Relaxed structures from a DFT study of the Al vacancy on Al-terminated P21/m AuAl(001)

They can include metastable forms and reference structures, such as a clean host or a free molecule. Learned potentials proposed many of the starting structures, and made any amorphous part.

A slab (Al41Au36), relaxed in r2SCAN with the first 30 atoms held:
77
Lattice="10.2602 -6.3307 0 10.2602 6.3307 0 0 0 25" pbc="T T F"
Al 7.695 -3.153 6.5
Al 11.115 -3.153 6.5
Al 14.535 -3.153 6.5
Al 7.695 3.178 6.5
Al 11.115 3.178 6.5
Al 14.535 3.178 6.5
Al 2.565 0.207 7.404
Al 5.985 0.207 7.404
Al 9.405 0.207 7.404
Al 12.825 0.207 7.404
Al 16.245 0.207 7.404
Al 19.665 0.207 7.404
Au 5.985 -2.21 8.419
Au 9.405 -2.21 8.419
Au 12.825 -2.21 8.419
Au 16.245 -2.21 8.419
Au 9.405 4.121 8.419
Au 12.825 4.121 8.419
Au 7.695 -4.614 8.666
Au 11.115 -4.614 8.666
Au 4.275 1.717 8.666
Au 7.695 1.717 8.666
Au 11.115 1.717 8.666
Au 14.535 1.717 8.666
Al 4.275 -0.7 9.682
Al 7.695 -0.7 9.682
Al 11.115 -0.7 9.682
Al 14.535 -0.7 9.682
Al 17.955 -0.7 9.682
Al 11.115 5.631 9.682
Al 9.401 -3.722 10.592
Al 12.829 -3.72 10.59
Al 6.005 2.585 10.594
Al 9.41 2.581 10.588
Al 12.821 2.583 10.591
Al 16.222 2.582 10.591
Au 11.117 -5.332 11.7
Au 2.563 -1.382 11.688
Au 6.011 -1.396 11.68
Au 9.374 -1.378 11.698
Au 12.856 -1.378 11.697
Au 16.218 -1.393 11.69
Au 4.273 1.03 11.702
Au 7.72 0.998 11.729
Au 11.114 1.002 11.71
Au 14.512 0.998 11.731
Au 17.951 1.029 11.702
Au 9.407 4.947 11.678
Al 11.116 -2.973 12.77
Al 7.696 3.355 12.807
Al 11.114 3.419 12.846
Al 14.535 3.355 12.809
Al 7.691 -2.942 12.938
Al 14.539 -2.943 12.94
Al 5.929 0.343 13.701
Al 2.681 0.364 13.739
Al 16.302 0.358 13.718
Al 19.556 0.352 13.721
Al 9.66 0.205 13.884
Al 12.558 0.181 13.883
Au 5.813 -2.232 14.846
Au 9.59 -2.231 14.784
Au 12.643 -2.248 14.79
Au 16.423 -2.212 14.845
Au 7.801 1.645 14.813
Au 14.404 1.641 14.811
Au 11.108 -4.639 14.854
Au 11.129 2.029 14.904
Au 9.228 4.185 14.856
Au 13.009 4.2 14.861
Au 7.652 -4.49 15.044
Au 4.35 1.841 15.046
Al 7.703 -0.804 15.613
Al 14.521 -0.805 15.612
Al 11.112 5.613 15.658
Al 4.332 -0.505 15.977
Al 17.924 -0.503 15.975

A slab (Al41Au36), relaxed in r2SCAN with the first 30 atoms held:
77
Lattice="10.2602 -6.3307 0 10.2602 6.3307 0 0 0 25" pbc="T T F"
Al 7.695 -3.153 6.5
Al 11.115 -3.153 6.5
Al 14.535 -3.153 6.5
Al 7.695 3.178 6.5
Al 11.115 3.178 6.5
Al 14.535 3.178 6.5
Al 2.565 0.207 7.404
Al 5.985 0.207 7.404
Al 9.405 0.207 7.404
Al 12.825 0.207 7.404
Al 16.245 0.207 7.404
Al 19.665 0.207 7.404
Au 5.985 -2.21 8.419
Au 9.405 -2.21 8.419
Au 12.825 -2.21 8.419
Au 16.245 -2.21 8.419
Au 9.405 4.121 8.419
Au 12.825 4.121 8.419
Au 7.695 -4.614 8.666
Au 11.115 -4.614 8.666
Au 4.275 1.717 8.666
Au 7.695 1.717 8.666
Au 11.115 1.717 8.666
Au 14.535 1.717 8.666
Al 4.275 -0.7 9.682
Al 7.695 -0.7 9.682
Al 11.115 -0.7 9.682
Al 14.535 -0.7 9.682
Al 17.955 -0.7 9.682
Al 11.115 5.631 9.682
Al 12.902 2.598 10.542
Al 12.784 -3.763 10.618
Al 9.362 -3.702 10.566
Al 6.007 2.65 10.551
Al 9.376 2.577 10.615
Al 16.24 2.56 10.632
Au 2.561 -1.392 11.597
Au 11.243 1.012 11.628
Au 10.997 -5.303 11.721
Au 6.003 -1.381 11.733
Au 9.39 -1.375 11.703
Au 16.287 -1.338 11.717
Au 4.335 0.991 11.69
Au 7.591 1.034 11.741
Au 14.498 0.986 11.75
Au 18.007 1.016 11.731
Au 9.337 4.934 11.746
Au 12.783 -1.437 11.834
Al 14.599 -2.997 12.69
Al 7.693 -2.983 12.838
Al 11.113 3.369 12.769
Al 14.541 3.441 12.838
Al 11.003 -2.948 12.946
Al 7.662 3.397 12.966
Al 9.516 0.583 13.463
Al 2.437 0.268 13.551
Al 9.405 -5.667 13.941
Al 12.803 0.41 13.91
Al 15.503 -0.113 14.032
Al 6.16 0.473 13.962
Au 17.331 1.47 14.777
Au 4.084 1.672 14.814
Au 12.648 4.227 14.817
Au 9.589 4.4 14.807
Au 15.977 -2.452 14.905
Al 13.198 -2.223 14.944
Au 6.226 -2.014 14.873
Au 11.068 1.942 14.934
Au 14.521 2.106 14.916
Au 9.084 -2.971 15.004
Au 11.479 -4.358 15.085
Au 10.929 -0.945 15.111
Au 7.995 1.88 15.064
Al 17.771 -0.869 15.525
Al 4.243 -0.711 15.663
Al 8.254 -0.634 15.674
Al 0.972 -0.371 15.983

A slab (Al41Au36), relaxed in r2SCAN with the first 30 atoms held:
77
Lattice="10.2602 -6.3307 0 10.2602 6.3307 0 0 0 25" pbc="T T F"
Al 7.695 -3.153 6.5
Al 11.115 -3.153 6.5
Al 14.535 -3.153 6.5
Al 7.695 3.178 6.5
Al 11.115 3.178 6.5
Al 14.535 3.178 6.5
Al 2.565 0.207 7.404
Al 5.985 0.207 7.404
Al 9.405 0.207 7.404
Al 12.825 0.207 7.404
Al 16.245 0.207 7.404
Al 19.665 0.207 7.404
Au 5.985 -2.21 8.419
Au 9.405 -2.21 8.419
Au 12.825 -2.21 8.419
Au 16.245 -2.21 8.419
Au 9.405 4.121 8.419
Au 12.825 4.121 8.419
Au 7.695 -4.614 8.666
Au 11.115 -4.614 8.666
Au 4.275 1.717 8.666
Au 7.695 1.717 8.666
Au 11.115 1.717 8.666
Au 14.535 1.717 8.666
Al 4.275 -0.7 9.682
Al 7.695 -0.7 9.682
Al 11.115 -0.7 9.682
Al 14.535 -0.7 9.682
Al 17.955 -0.7 9.682
Al 11.115 5.631 9.682
Al 9.405 -3.703 10.579
Al 12.832 -3.733 10.604
Al 6.024 2.568 10.579
Al 9.406 2.59 10.608
Al 12.812 2.568 10.57
Al 16.243 2.592 10.606
Au 2.566 -1.392 11.626
Au 16.227 -1.412 11.635
Au 11.088 -5.33 11.697
Au 6.025 -1.383 11.73
Au 9.372 -1.374 11.698
Au 12.855 -1.378 11.703
Au 4.312 1.026 11.703
Au 7.709 1 11.743
Au 11.124 1 11.717
Au 14.5 0.997 11.714
Au 17.998 1.031 11.704
Au 9.41 4.954 11.736
Al 11.107 -2.971 12.772
Al 7.695 3.356 12.82
Al 11.133 3.417 12.84
Al 14.532 3.355 12.79
Al 14.539 -2.941 12.93
Al 7.692 -2.947 12.95
Al 2.644 0.3 13.633
Al 16.298 0.297 13.611
Al 5.907 0.436 13.805
Al 19.504 0.42 13.844
Al 9.756 0.062 13.913
Al 12.618 0.322 13.897
Au 11.186 -4.643 14.848
Au 9.563 -2.342 14.823
Au 16.388 -2.344 14.843
Au 5.767 -2.12 14.842
Au 12.624 -2.14 14.755
Au 7.934 1.613 14.789
Au 14.539 1.665 14.824
Au 12.973 4.112 14.822
Au 10.976 2.048 14.907
Au 9.171 4.276 14.902
Au 4.155 1.848 15.041
Au 7.467 -4.48 15.063
Al 7.731 -0.819 15.595
Al 14.57 -0.796 15.609
Al 11.146 5.605 15.652
Al 4.169 -0.492 15.969
Al 17.735 -0.509 15.984

A slab (Al56Au48), relaxed in r2SCAN with the first 40 atoms held:
104
Lattice="13.6802 0 0 6.8401 12.6613 0 0 0 25" pbc="T T F"
Al 4.275 3.178 6.5
Al 7.695 3.178 6.5
Al 11.115 3.178 6.5
Al 14.535 3.178 6.5
Al 7.695 9.508 6.5
Al 11.115 9.508 6.5
Al 14.535 9.508 6.5
Al 17.955 9.508 6.5
Al 2.565 0.207 7.404
Al 5.985 0.207 7.404
Al 9.405 0.207 7.404
Al 12.825 0.207 7.404
Al 5.985 6.538 7.404
Al 9.405 6.538 7.404
Al 12.825 6.538 7.404
Al 16.245 6.538 7.404
Au 2.565 4.121 8.419
Au 5.985 4.121 8.419
Au 9.405 4.121 8.419
Au 12.825 4.121 8.419
Au 5.985 10.452 8.419
Au 9.405 10.452 8.419
Au 12.825 10.452 8.419
Au 16.245 10.452 8.419
Au 4.275 1.717 8.666
Au 7.695 1.717 8.666
Au 11.115 1.717 8.666
Au 14.535 1.717 8.666
Au 7.695 8.048 8.666
Au 11.115 8.048 8.666
Au 14.535 8.048 8.666
Au 17.955 8.048 8.666
Al 4.275 5.631 9.682
Al 7.695 5.631 9.682
Al 11.115 5.631 9.682
Al 14.535 5.631 9.682
Al 7.695 11.962 9.682
Al 11.115 11.962 9.682
Al 14.535 11.962 9.682
Al 17.955 11.962 9.682
Al 2.565 2.613 10.6
Al 5.985 2.613 10.6
Al 9.405 2.613 10.6
Al 12.825 2.613 10.6
Al 5.985 8.944 10.6
Al 9.405 8.944 10.6
Al 12.825 8.944 10.6
Al 16.245 8.944 10.6
Au 0.855 1.021 11.704
Au 4.275 1.021 11.704
Au 7.695 1.021 11.704
Au 11.115 1.021 11.704
Au 5.985 4.95 11.703
Au 9.405 4.95 11.703
Au 12.825 4.95 11.703
Au 16.245 4.95 11.703
Au 4.275 7.351 11.704
Au 7.695 7.351 11.704
Au 11.115 7.351 11.704
Au 14.535 7.351 11.704
Au 9.405 11.28 11.703
Au 12.825 11.28 11.703
Au 16.245 11.28 11.703
Au 19.665 11.28 11.703
Al 4.275 3.374 12.891
Al 7.695 3.374 12.891
Al 11.115 3.374 12.891
Al 14.535 3.374 12.891
Al 7.695 9.705 12.891
Al 11.115 9.705 12.891
Al 14.535 9.705 12.891
Al 17.955 9.705 12.891
Al 2.565 0.362 13.721
Al 5.985 0.362 13.721
Al 9.405 0.362 13.721
Al 12.825 0.362 13.721
Al 5.985 6.693 13.721
Al 9.405 6.693 13.721
Al 12.825 6.693 13.721
Al 16.245 6.693 13.721
Au 2.565 4.158 14.85
Au 5.985 4.158 14.85
Au 9.405 4.158 14.85
Au 12.825 4.158 14.85
Au 5.985 10.489 14.85
Au 9.405 10.489 14.85
Au 12.825 10.489 14.85
Au 16.245 10.489 14.85
Au 4.275 1.783 14.958
Au 7.695 1.783 14.958
Au 11.115 1.783 14.958
Au 14.535 1.783 14.958
Au 7.695 8.114 14.958
Au 11.115 8.114 14.958
Au 14.535 8.114 14.958
Au 17.955 8.114 14.958
Al 4.275 5.727 15.815
Al 7.695 5.727 15.815
Al 11.115 5.727 15.815
Al 14.535 5.727 15.815
Al 7.695 12.058 15.815
Al 11.115 12.058 15.815
Al 14.535 12.058 15.815
Al 17.955 12.058 15.815

A slab (Al55Au48), relaxed in r2SCAN with the first 40 atoms held:
103
Lattice="13.6802 0 0 6.8401 12.6613 0 0 0 25" pbc="T T F"
Al 4.275 3.178 6.5
Al 7.695 3.178 6.5
Al 11.115 3.178 6.5
Al 14.535 3.178 6.5
Al 7.695 9.508 6.5
Al 11.115 9.508 6.5
Al 14.535 9.508 6.5
Al 17.955 9.508 6.5
Al 2.565 0.207 7.404
Al 5.985 0.207 7.404
Al 9.405 0.207 7.404
Al 12.825 0.207 7.404
Al 5.985 6.538 7.404
Al 9.405 6.538 7.404
Al 12.825 6.538 7.404
Al 16.245 6.538 7.404
Au 2.565 4.121 8.419
Au 5.985 4.121 8.419
Au 9.405 4.121 8.419
Au 12.825 4.121 8.419
Au 5.985 10.452 8.419
Au 9.405 10.452 8.419
Au 12.825 10.452 8.419
Au 16.245 10.452 8.419
Au 4.275 1.717 8.666
Au 7.695 1.717 8.666
Au 11.115 1.717 8.666
Au 14.535 1.717 8.666
Au 7.695 8.048 8.666
Au 11.115 8.048 8.666
Au 14.535 8.048 8.666
Au 17.955 8.048 8.666
Al 4.275 5.631 9.682
Al 7.695 5.631 9.682
Al 11.115 5.631 9.682
Al 14.535 5.631 9.682
Al 7.695 11.962 9.682
Al 11.115 11.962 9.682
Al 14.535 11.962 9.682
Al 17.955 11.962 9.682
Al 5.991 2.568 10.593
Al 12.791 2.649 10.611
Al 2.589 2.656 10.599
Al 9.416 2.688 10.633
Al 9.432 8.861 10.585
Al 16.272 8.928 10.598
Al 5.922 8.956 10.598
Al 12.841 8.961 10.598
Au 5.965 4.919 11.649
Au 9.4 11.227 11.58
Au 0.866 1.032 11.655
Au 4.261 1.016 11.701
Au 7.735 1.011 11.678
Au 11.111 1.06 11.746
Au 12.821 4.984 11.744
Au 7.63 7.34 11.663
Au 11.188 7.34 11.692
Au 14.543 7.342 11.733
Au 16.32 11.303 11.7
Au 19.688 11.317 11.728
Au 16.297 4.974 11.755
Au 4.247 7.352 11.784
Au 12.794 11.29 11.793
Au 9.418 5.012 11.907
Al 14.542 3.36 12.798
Al 7.683 9.665 12.844
Al 14.582 9.763 12.761
Al 7.679 3.338 12.864
Al 4.269 3.38 12.925
Al 11.099 9.666 12.899
Al 18.045 9.731 12.916
Al 11.087 3.392 12.954
Al 2.544 0.295 13.602
Al 9.377 7.205 13.626
Al 6.031 6.56 13.698
Al 9.342 0.307 13.774
Al 13.018 0.412 13.779
Al 5.503 0.203 13.888
Al 16.084 7.131 13.925
Al 13.41 6.293 14.107
Au 9.339 10.382 14.701
Au 7.403 1.518 14.81
Au 12.861 3.917 14.834
Au 6.013 4.121 14.823
Au 15.655 4.693 14.763
Au 11.489 7.84 14.829
Au 16.302 10.441 14.796
Au 11.126 1.654 14.929
Au 14.187 8.619 14.945
Au 6.181 10.55 14.902
Au 1.077 1.861 14.995
Au 9.165 3.695 15.012
Au 4.474 8.127 14.966
Au 4.11 1.984 15.081
Au 7.51 8.081 15.068
Au 12.159 10.611 15.243
Al 10.906 5.43 15.335
Al 4.139 5.61 15.57
Al 14.325 11.73 15.611
Al 7.867 5.684 15.707
Al 18.033 11.965 15.767
Al 7.832 12.136 15.938
Al 10.493 12.34 16.132

A slab (Al55Au48), relaxed in r2SCAN with the first 40 atoms held:
103
Lattice="13.6802 0 0 6.8401 12.6613 0 0 0 25" pbc="T T F"
Al 4.275 3.178 6.5
Al 7.695 3.178 6.5
Al 11.115 3.178 6.5
Al 14.535 3.178 6.5
Al 7.695 9.508 6.5
Al 11.115 9.508 6.5
Al 14.535 9.508 6.5
Al 17.955 9.508 6.5
Al 2.565 0.207 7.404
Al 5.985 0.207 7.404
Al 9.405 0.207 7.404
Al 12.825 0.207 7.404
Al 5.985 6.538 7.404
Al 9.405 6.538 7.404
Al 12.825 6.538 7.404
Al 16.245 6.538 7.404
Au 2.565 4.121 8.419
Au 5.985 4.121 8.419
Au 9.405 4.121 8.419
Au 12.825 4.121 8.419
Au 5.985 10.452 8.419
Au 9.405 10.452 8.419
Au 12.825 10.452 8.419
Au 16.245 10.452 8.419
Au 4.275 1.717 8.666
Au 7.695 1.717 8.666
Au 11.115 1.717 8.666
Au 14.535 1.717 8.666
Au 7.695 8.048 8.666
Au 11.115 8.048 8.666
Au 14.535 8.048 8.666
Au 17.955 8.048 8.666
Al 4.275 5.631 9.682
Al 7.695 5.631 9.682
Al 11.115 5.631 9.682
Al 14.535 5.631 9.682
Al 7.695 11.962 9.682
Al 11.115 11.962 9.682
Al 14.535 11.962 9.682
Al 17.955 11.962 9.682
Al 2.59 2.646 10.602
Al 5.994 2.568 10.6
Al 12.794 2.638 10.6
Al 9.426 2.687 10.633
Al 5.929 8.93 10.594
Al 9.435 8.859 10.592
Al 16.27 8.933 10.598
Al 12.851 8.987 10.605
Au 9.39 11.226 11.589
Au 0.859 1.021 11.656
Au 4.268 1.018 11.713
Au 7.747 1.02 11.686
Au 11.123 1.053 11.745
Au 5.956 4.914 11.658
Au 12.806 4.974 11.716
Au 16.278 4.977 11.741
Au 7.64 7.334 11.671
Au 11.208 7.35 11.707
Au 14.543 7.349 11.726
Au 16.31 11.308 11.7
Au 19.692 11.29 11.693
Au 4.242 7.343 11.774
Au 12.822 11.312 11.82
Au 9.443 5.011 11.894
Al 14.52 3.352 12.779
Al 14.597 9.765 12.793
Al 7.695 3.354 12.853
Al 7.673 9.666 12.876
Al 11.113 9.686 12.874
Al 18.025 9.719 12.89
Al 4.253 3.388 12.954
Al 11.103 3.385 12.978
Al 2.535 0.286 13.602
Al 9.374 7.189 13.636
Al 12.942 0.322 13.745
Al 6.025 6.548 13.699
Al 9.426 0.335 13.776
Al 5.524 0.28 13.925
Al 16.033 6.921 13.937
Al 13.262 6.395 13.995
Au 15.863 4.427 14.741
Au 9.384 10.332 14.722
Au 7.479 1.551 14.799
Au 12.927 4.016 14.81
Au 6.052 4.086 14.841
Au 16.348 10.459 14.825
Au 14.636 1.782 14.949
Au 11.43 7.924 14.869
Au 4.381 8.067 14.908
Au 14.244 8.572 14.943
Au 6.067 10.495 14.906
Au 11.192 1.69 14.987
Au 9.228 3.753 14.982
Au 4.016 1.977 15.102
Au 7.492 8.073 15.066
Au 12.248 10.636 15.19
Al 10.95 5.481 15.399
Al 4.195 5.582 15.614
Al 14.388 11.779 15.598
Al 7.865 5.684 15.732
Al 18.033 12.012 15.867
Al 7.801 12.053 15.872
Al 10.509 12.29 16.108

A slab (Al55Au48), relaxed in r2SCAN with the first 40 atoms held:
103
Lattice="13.6802 0 0 6.8401 12.6613 0 0 0 25" pbc="T T F"
Al 4.275 3.178 6.5
Al 7.695 3.178 6.5
Al 11.115 3.178 6.5
Al 14.535 3.178 6.5
Al 7.695 9.508 6.5
Al 11.115 9.508 6.5
Al 14.535 9.508 6.5
Al 17.955 9.508 6.5
Al 2.565 0.207 7.404
Al 5.985 0.207 7.404
Al 9.405 0.207 7.404
Al 12.825 0.207 7.404
Al 5.985 6.538 7.404
Al 9.405 6.538 7.404
Al 12.825 6.538 7.404
Al 16.245 6.538 7.404
Au 2.565 4.121 8.419
Au 5.985 4.121 8.419
Au 9.405 4.121 8.419
Au 12.825 4.121 8.419
Au 5.985 10.452 8.419
Au 9.405 10.452 8.419
Au 12.825 10.452 8.419
Au 16.245 10.452 8.419
Au 4.275 1.717 8.666
Au 7.695 1.717 8.666
Au 11.115 1.717 8.666
Au 14.535 1.717 8.666
Au 7.695 8.048 8.666
Au 11.115 8.048 8.666
Au 14.535 8.048 8.666
Au 17.955 8.048 8.666
Al 4.275 5.631 9.682
Al 7.695 5.631 9.682
Al 11.115 5.631 9.682
Al 14.535 5.631 9.682
Al 7.695 11.962 9.682
Al 11.115 11.962 9.682
Al 14.535 11.962 9.682
Al 17.955 11.962 9.682
Al 2.585 2.638 10.591
Al 5.974 2.599 10.618
Al 9.403 2.591 10.586
Al 12.801 2.634 10.61
Al 5.947 8.87 10.592
Al 9.423 8.928 10.61
Al 12.808 8.923 10.59
Al 16.25 8.965 10.62
Au 19.682 11.238 11.598
Au 0.864 1.019 11.671
Au 4.234 1.033 11.738
Au 7.701 0.999 11.707
Au 11.096 1.023 11.72
Au 9.445 4.929 11.669
Au 5.953 4.952 11.733
Au 12.792 4.979 11.736
Au 16.269 4.966 11.712
Au 7.694 7.335 11.699
Au 14.525 7.347 11.716
Au 9.359 11.285 11.722
Au 12.782 11.295 11.667
Au 4.227 7.336 11.755
Au 11.14 7.348 11.753
Au 16.256 11.297 11.82
Al 7.712 3.356 12.82
Al 14.542 3.357 12.78
Al 14.486 9.757 12.81
Al 7.684 9.678 12.908
Al 11.059 9.722 12.867
Al 17.984 9.69 12.87
Al 4.284 3.393 12.967
Al 11.135 3.39 12.964
Al 12.825 0.285 13.6
Al 5.943 0.302 13.708
Al 9.348 6.612 13.681
Al 2.527 0.382 13.787
Al 6.056 6.735 13.756
Al 9.743 0.381 13.924
Al 15.931 6.452 13.922
Al 13.075 6.846 13.942
Au 13.119 4.355 14.74
Au 7.759 1.635 14.823
Au 2.411 4.041 14.813
Au 9.326 4.072 14.849
Au 17.781 7.942 14.827
Au 5.959 10.355 14.798
Au 12.721 10.454 14.828
Au 14.428 1.768 14.929
Au 6.174 4.064 14.863
Au 11.059 8.065 14.87
Au 14.838 8.52 14.93
Au 9.385 10.52 14.895
Au 4.335 1.768 15.003
Au 7.801 8.105 15.021
Au 11.381 1.951 15.105
Au 16.72 10.662 15.085
Al 4.29 5.497 15.601
Al 11.151 5.601 15.607
Al 14.622 11.855 15.622
Al 7.594 12.042 15.829
Al 7.736 5.747 15.915
Al 11.083 12.066 15.89
Al 18.469 12.27 16.088

A slab (Al55Au48), relaxed in r2SCAN with the first 40 atoms held:
103
Lattice="13.6802 0 0 6.8401 12.6613 0 0 0 25" pbc="T T F"
Al 4.275 3.178 6.5
Al 7.695 3.178 6.5
Al 11.115 3.178 6.5
Al 14.535 3.178 6.5
Al 7.695 9.508 6.5
Al 11.115 9.508 6.5
Al 14.535 9.508 6.5
Al 17.955 9.508 6.5
Al 2.565 0.207 7.404
Al 5.985 0.207 7.404
Al 9.405 0.207 7.404
Al 12.825 0.207 7.404
Al 5.985 6.538 7.404
Al 9.405 6.538 7.404
Al 12.825 6.538 7.404
Al 16.245 6.538 7.404
Au 2.565 4.121 8.419
Au 5.985 4.121 8.419
Au 9.405 4.121 8.419
Au 12.825 4.121 8.419
Au 5.985 10.452 8.419
Au 9.405 10.452 8.419
Au 12.825 10.452 8.419
Au 16.245 10.452 8.419
Au 4.275 1.717 8.666
Au 7.695 1.717 8.666
Au 11.115 1.717 8.666
Au 14.535 1.717 8.666
Au 7.695 8.048 8.666
Au 11.115 8.048 8.666
Au 14.535 8.048 8.666
Au 17.955 8.048 8.666
Al 4.275 5.631 9.682
Al 7.695 5.631 9.682
Al 11.115 5.631 9.682
Al 14.535 5.631 9.682
Al 7.695 11.962 9.682
Al 11.115 11.962 9.682
Al 14.535 11.962 9.682
Al 17.955 11.962 9.682
Al 2.584 2.639 10.59
Al 5.975 2.6 10.618
Al 9.402 2.592 10.586
Al 12.801 2.632 10.61
Al 5.948 8.87 10.591
Al 9.423 8.927 10.611
Al 12.809 8.923 10.59
Al 16.249 8.964 10.62
Au 19.682 11.238 11.599
Au 0.865 1.019 11.671
Au 4.233 1.033 11.737
Au 7.702 1 11.707
Au 11.095 1.023 11.719
Au 9.445 4.93 11.669
Au 5.953 4.953 11.735
Au 12.791 4.978 11.735
Au 16.268 4.967 11.713
Au 7.693 7.335 11.7
Au 14.525 7.347 11.716
Au 9.359 11.284 11.722
Au 12.783 11.295 11.666
Au 4.229 7.335 11.754
Au 11.142 7.347 11.752
Au 16.256 11.297 11.818
Al 7.711 3.356 12.82
Al 14.542 3.356 12.78
Al 14.486 9.757 12.812
Al 7.683 9.678 12.91
Al 11.06 9.721 12.866
Al 17.983 9.69 12.868
Al 4.283 3.393 12.967
Al 11.134 3.39 12.964
Al 12.821 0.285 13.598
Al 5.941 0.302 13.707
Al 9.349 6.613 13.68
Al 2.529 0.384 13.788
Al 6.054 6.739 13.759
Al 9.736 0.384 13.921
Al 15.923 6.447 13.924
Al 13.07 6.843 13.939
Au 13.115 4.352 14.739
Au 7.753 1.637 14.824
Au 2.409 4.037 14.815
Au 9.324 4.071 14.85
Au 17.773 7.941 14.825
Au 5.955 10.352 14.799
Au 12.718 10.455 14.829
Au 14.425 1.766 14.927
Au 6.173 4.069 14.862
Au 11.058 8.065 14.871
Au 14.83 8.516 14.93
Au 9.389 10.522 14.894
Au 4.337 1.77 15.005
Au 7.803 8.107 15.022
Au 11.377 1.948 15.105
Au 16.71 10.661 15.075
Al 4.286 5.497 15.599
Al 11.149 5.601 15.608
Al 14.617 11.858 15.624
Al 7.591 12.038 15.824
Al 7.737 5.749 15.915
Al 11.084 12.069 15.893
Al 18.46 12.265 16.083

A slab (Al55Au48), relaxed in r2SCAN with the first 40 atoms held:
103
Lattice="13.6802 0 0 6.8401 12.6613 0 0 0 25" pbc="T T F"
Al 4.275 3.178 6.5
Al 7.695 3.178 6.5
Al 11.115 3.178 6.5
Al 14.535 3.178 6.5
Al 7.695 9.508 6.5
Al 11.115 9.508 6.5
Al 14.535 9.508 6.5
Al 17.955 9.508 6.5
Al 2.565 0.207 7.404
Al 5.985 0.207 7.404
Al 9.405 0.207 7.404
Al 12.825 0.207 7.404
Al 5.985 6.538 7.404
Al 9.405 6.538 7.404
Al 12.825 6.538 7.404
Al 16.245 6.538 7.404
Au 2.565 4.121 8.419
Au 5.985 4.121 8.419
Au 9.405 4.121 8.419
Au 12.825 4.121 8.419
Au 5.985 10.452 8.419
Au 9.405 10.452 8.419
Au 12.825 10.452 8.419
Au 16.245 10.452 8.419
Au 4.275 1.717 8.666
Au 7.695 1.717 8.666
Au 11.115 1.717 8.666
Au 14.535 1.717 8.666
Au 7.695 8.048 8.666
Au 11.115 8.048 8.666
Au 14.535 8.048 8.666
Au 17.955 8.048 8.666
Al 4.275 5.631 9.682
Al 7.695 5.631 9.682
Al 11.115 5.631 9.682
Al 14.535 5.631 9.682
Al 7.695 11.962 9.682
Al 11.115 11.962 9.682
Al 14.535 11.962 9.682
Al 17.955 11.962 9.682
Al 2.498 2.548 10.594
Al 5.963 2.597 10.589
Al 9.421 2.593 10.596
Al 12.875 2.576 10.619
Al 9.344 8.812 10.615
Al 5.96 8.879 10.605
Al 12.843 8.921 10.575
Al 16.244 8.886 10.597
Au 9.361 11.19 11.571
Au 4.237 0.98 11.686
Au 7.683 1.011 11.698
Au 11.132 1.017 11.688
Au 12.898 4.929 11.708
Au 16.288 4.921 11.692
Au 5.956 4.954 11.722
Au 9.405 4.957 11.689
Au 11.155 7.31 11.689
Au 14.511 7.337 11.696
Au 12.825 11.277 11.681
Au 16.224 11.3 11.653
Au 19.714 11.268 11.677
Au 7.604 7.33 11.818
Au 0.802 0.991 11.92
Au 4.182 7.315 11.884
Al 17.984 9.753 12.707
Al 4.271 3.33 12.816
Al 7.704 3.356 12.808
Al 11.133 3.399 12.846
Al 11.114 9.662 12.769
Al 14.536 9.728 12.84
Al 14.702 3.384 12.893
Al 7.646 9.749 12.998
Al 2.521 0 13.665
Al 5.908 0.305 13.705
Al 9.485 0.308 13.707
Al 9.504 6.694 13.685
Al 13.302 6.417 13.884
Al 5.779 6.638 13.933
Al 13.656 1.28 14.493
Al 16.986 7.753 14.498
Au 12.979 4.008 14.74
Au 16.465 10.508 14.735
Au 11.196 1.739 14.83
Au 9.346 3.998 14.808
Au 6.045 4.11 14.755
Au 11.463 7.881 14.789
Au 9.664 10.132 14.841
Au 12.675 10.48 14.802
Au 4.165 1.714 14.864
Au 7.702 1.658 14.863
Au 7.749 7.982 14.917
Au 14.513 8.367 14.924
Au 5.386 9.337 15.004
Au 7.32 11.54 15.2
Au 15.528 5.787 15.254
Al 18.507 11.928 15.295
Au 1.68 2.954 15.552
Al 3.798 4.337 15.641
Al 11.183 5.492 15.582
Al 14.562 11.882 15.63
Al 7.759 5.648 15.776
Al 11.121 11.997 15.979
Al 2.072 0.608 16.39
